Relaxed structures: Fm-3m KF(100) on I41/amd TaBO4(110)

5 cells of KF(100) on 3 of TaBO4(110), with [001] along [001]; the film is strained by +4.0% and −0.2% in the plane and −0.4% along its normal. The learned potential PET-MAD placed the film on the substrate, for up to three pairs of terminations. DFT then relaxed up to 6 Å on each side of the interface, with the rest of the substrate held and the rest of the film rigid, and the same atoms of each slab alone.

The interface (24 B, 35 F, 35 K, 96 O and 24 Ta atoms), relaxed in r2SCAN+rVV10:
214
Lattice="2.9092 4.6516 0 -12.6112 4.6516 0 0 0 50.4" pbc="T T F"
O -1.278 1.042 7.429
O -6.142 3.603 7.418
O -0.968 3.603 7.418
O -8.716 5.694 7.429
O -3.542 5.694 7.429
O -8.406 8.255 7.418
B -1.131 2.325 8.156
B -8.569 6.976 8.156
B -3.395 6.976 8.156
Ta -10.024 4.652 8.412
Ta -4.851 4.652 8.412
Ta 0.322 4.652 8.412
O -2.373 2.049 9.043
O -9.811 6.701 9.043
O -4.637 6.701 9.043
O -5.074 2.61 9.057
O 0.099 2.61 9.057
O -7.338 7.262 9.057
O -8.631 4.28 9.76
O -3.457 4.28 9.76
O 1.716 4.28 9.76
O -11.422 5.027 9.754
O -6.249 5.027 9.754
O -1.075 5.027 9.754
B -0.001 0.002 10.545
Ta -3.718 2.328 10.509
Ta 1.455 2.328 10.509
B -7.439 4.653 10.545
B -2.265 4.653 10.545
Ta -5.982 6.979 10.509
O -0.147 1.224 11.317
O -7.285 3.428 11.311
O -2.112 3.428 11.311
O -7.585 5.875 11.317
O -2.412 5.875 11.317
O -9.549 8.079 11.311
O -2.737 1.226 11.923
O -4.699 3.426 11.925
O 0.475 3.426 11.925
O -10.175 5.877 11.923
O -5.001 5.877 11.923
O -6.963 8.077 11.925
Ta -6.306 2.326 12.71
Ta -1.132 2.326 12.71
B -10.024 4.652 12.71
B -4.851 4.652 12.71
B 0.322 4.652 12.71
Ta -8.57 6.977 12.71
O -11.2 4.253 13.496
O -6.026 4.253 13.496
O -0.853 4.253 13.496
O -8.849 5.05 13.496
O -3.676 5.05 13.496
O 1.498 5.05 13.496
O -4.894 1.927 14.118
O 0.279 1.927 14.118
O -2.544 2.724 14.118
O -7.158 6.579 14.118
O -9.981 7.376 14.118
O -4.808 7.376 14.118
Ta 0 0 14.903
B -3.719 2.326 14.903
B 1.455 2.326 14.903
Ta -7.438 4.652 14.903
Ta -2.264 4.652 14.903
B -5.983 6.977 14.903
O -9.049 3.557 15.689
O -3.875 3.557 15.689
O 1.298 3.557 15.689
O -11 5.746 15.689
O -5.827 5.746 15.689
O -0.653 5.746 15.689
O -0.976 1.095 16.311
O -6.462 3.557 16.311
O -1.288 3.557 16.311
O -8.414 5.746 16.311
O -3.24 5.746 16.311
O -8.726 8.209 16.311
B -6.306 2.326 17.097
B -1.132 2.326 17.097
Ta -10.024 4.652 17.097
Ta -4.851 4.652 17.097
Ta 0.322 4.652 17.097
B -8.57 6.977 17.097
O -2.307 1.927 17.882
O -5.13 2.724 17.882
O 0.043 2.724 17.882
O -9.745 6.579 17.882
O -4.572 6.579 17.882
O -7.395 7.376 17.882
O -8.613 4.253 18.505
O -3.44 4.253 18.505
O 1.734 4.253 18.505
O -11.436 5.05 18.505
O -6.262 5.05 18.505
O -1.089 5.05 18.505
B 0 0 19.29
Ta -3.719 2.326 19.29
Ta 1.455 2.326 19.29
B -7.438 4.652 19.29
B -2.264 4.652 19.29
Ta -5.983 6.977 19.29
O -0.153 1.23 20.063
O -7.284 3.424 20.084
O -2.119 3.425 20.087
O -7.587 5.883 20.083
O -2.42 5.884 20.079
O -9.545 8.079 20.077
O -2.748 1.218 20.697
O -4.701 3.429 20.695
O 0.478 3.409 20.693
O -10.174 5.877 20.684
O -5 5.879 20.696
O -6.962 8.08 20.696
Ta -6.302 2.329 21.482
Ta -1.127 2.287 21.495
B 0.372 4.637 21.472
B -10.023 4.656 21.453
B -4.848 4.655 21.457
Ta -8.595 7.003 21.505
O -8.832 5.047 22.247
O -3.654 5.037 22.247
O 1.552 5.02 22.218
O -0.841 4.249 22.272
O -11.188 4.285 22.266
O -6.034 4.272 22.257
O 0.205 1.996 22.947
O -9.967 7.307 22.912
O -4.948 2.042 22.965
O -2.489 2.613 22.98
O -7.207 6.686 22.95
O -4.745 7.271 22.953
Ta -7.448 4.666 23.572
Ta -2.238 4.657 23.561
Ta -12.502 4.634 23.699
B -3.713 2.346 23.847
B 1.398 2.435 23.812
B -5.984 6.976 23.82
O 1.438 3.75 24.474
O -8.74 3.606 24.572
O -3.556 3.643 24.592
O -6.136 5.692 24.585
O -0.968 5.717 24.61
O -11.261 5.905 24.644
F -8.722 8.188 25.078
K -2.137 1.142 26.874
K -10.543 6.9 26.921
K -6.761 7.617 26.974
K -6.107 4.045 27.137
F -0.386 3.268 27.197
K -2.585 4.828 27.24
F -8.404 5.465 27.212
F -4.604 6.369 27.314
F -4.083 2.528 27.41
F -1.73 1.043 29.685
K -0.337 3.425 29.743
F -10.656 6.76 29.686
F -7.032 7.742 29.729
F -6.19 4.005 29.826
K -8.407 5.361 29.754
K -4.734 6.319 29.82
K -3.992 2.528 29.867
F -2.527 4.844 29.853
K -9.209 9.085 29.872
K -1.746 1.157 32.425
F -3.977 2.553 32.425
F -0.291 3.483 32.425
K -6.208 3.948 32.425
K -2.522 4.879 32.425
F -8.44 5.344 32.425
F -4.754 6.274 32.425
K -10.671 6.739 32.425
K -6.985 7.67 32.425
F -9.216 9.065 32.425
F -1.746 1.157 35.052
K -3.977 2.553 35.052
K -0.291 3.483 35.052
F -6.208 3.948 35.052
F -2.522 4.879 35.052
K -8.44 5.344 35.052
K -4.754 6.274 35.052
F -10.671 6.739 35.052
F -6.985 7.67 35.052
K -9.216 9.065 35.052
K -1.746 1.157 37.68
F -3.977 2.553 37.68
F -0.291 3.483 37.68
K -6.208 3.948 37.68
K -2.522 4.879 37.68
F -8.44 5.344 37.68
F -4.754 6.274 37.68
K -10.671 6.739 37.68
K -6.985 7.67 37.68
F -9.216 9.065 37.68
F -1.747 1.157 40.323
K -3.967 2.561 40.311
K -0.281 3.492 40.311
F -6.209 3.948 40.323
F -2.523 4.879 40.323
K -8.43 5.352 40.311
K -4.744 6.283 40.311
F -10.672 6.739 40.323
F -6.986 7.67 40.323
K -9.206 9.074 40.311
K -1.745 1.158 42.941
F -3.978 2.552 42.92
F -0.292 3.482 42.92
K -6.208 3.949 42.941
K -2.522 4.879 42.941
F -8.44 5.343 42.92
F -4.755 6.273 42.92
K -10.67 6.74 42.941
K -6.985 7.67 42.941
F -9.217 9.064 42.92

The strained slab of Fm-3m KF(100) alone (35 F and 35 K atoms), relaxed in r2SCAN+rVV10:
70
Lattice="2.9092 4.6516 0 -12.6112 4.6516 0 0 0 28.8" pbc="T T F"
K -1.744 1.148 6.512
F -3.976 2.543 6.53
F -0.29 3.474 6.53
K -6.207 3.939 6.512
K -2.521 4.869 6.512
F -8.438 5.334 6.53
F -4.753 6.265 6.53
K -10.669 6.73 6.512
K -6.984 7.66 6.512
F -9.215 9.056 6.53
F -1.745 1.148 9.136
K -3.975 2.543 9.145
K -0.29 3.473 9.145
F -6.208 3.939 9.136
F -2.522 4.869 9.136
K -8.438 5.334 9.145
K -4.752 6.264 9.145
F -10.67 6.73 9.136
F -6.984 7.66 9.136
K -9.215 9.055 9.145
K -1.744 1.147 11.772
F -3.975 2.543 11.772
F -0.289 3.473 11.772
K -6.207 3.938 11.772
K -2.521 4.869 11.772
F -8.438 5.334 11.772
F -4.752 6.264 11.772
K -10.669 6.729 11.772
K -6.983 7.66 11.772
F -9.215 9.055 11.772
F -1.744 1.147 14.4
K -3.975 2.543 14.4
K -0.289 3.473 14.4
F -6.207 3.938 14.4
F -2.521 4.869 14.4
K -8.438 5.334 14.4
K -4.752 6.264 14.4
F -10.669 6.729 14.4
F -6.983 7.66 14.4
K -9.215 9.055 14.4
K -1.744 1.147 17.028
F -3.975 2.543 17.028
F -0.289 3.473 17.028
K -6.207 3.938 17.028
K -2.521 4.869 17.028
F -8.438 5.334 17.028
F -4.752 6.264 17.028
K -10.669 6.729 17.028
K -6.983 7.66 17.028
F -9.215 9.055 17.028
F -1.745 1.147 19.671
K -3.965 2.551 19.658
K -0.28 3.482 19.658
F -6.208 3.938 19.671
F -2.522 4.869 19.671
K -8.428 5.343 19.658
K -4.742 6.273 19.658
F -10.67 6.729 19.671
F -6.984 7.66 19.671
K -9.205 9.064 19.658
K -1.744 1.148 22.289
F -3.976 2.542 22.268
F -0.29 3.472 22.268
K -6.206 3.939 22.289
K -2.52 4.869 22.289
F -8.439 5.333 22.268
F -4.753 6.263 22.268
K -10.669 6.73 22.289
K -6.983 7.66 22.289
F -9.216 9.054 22.268
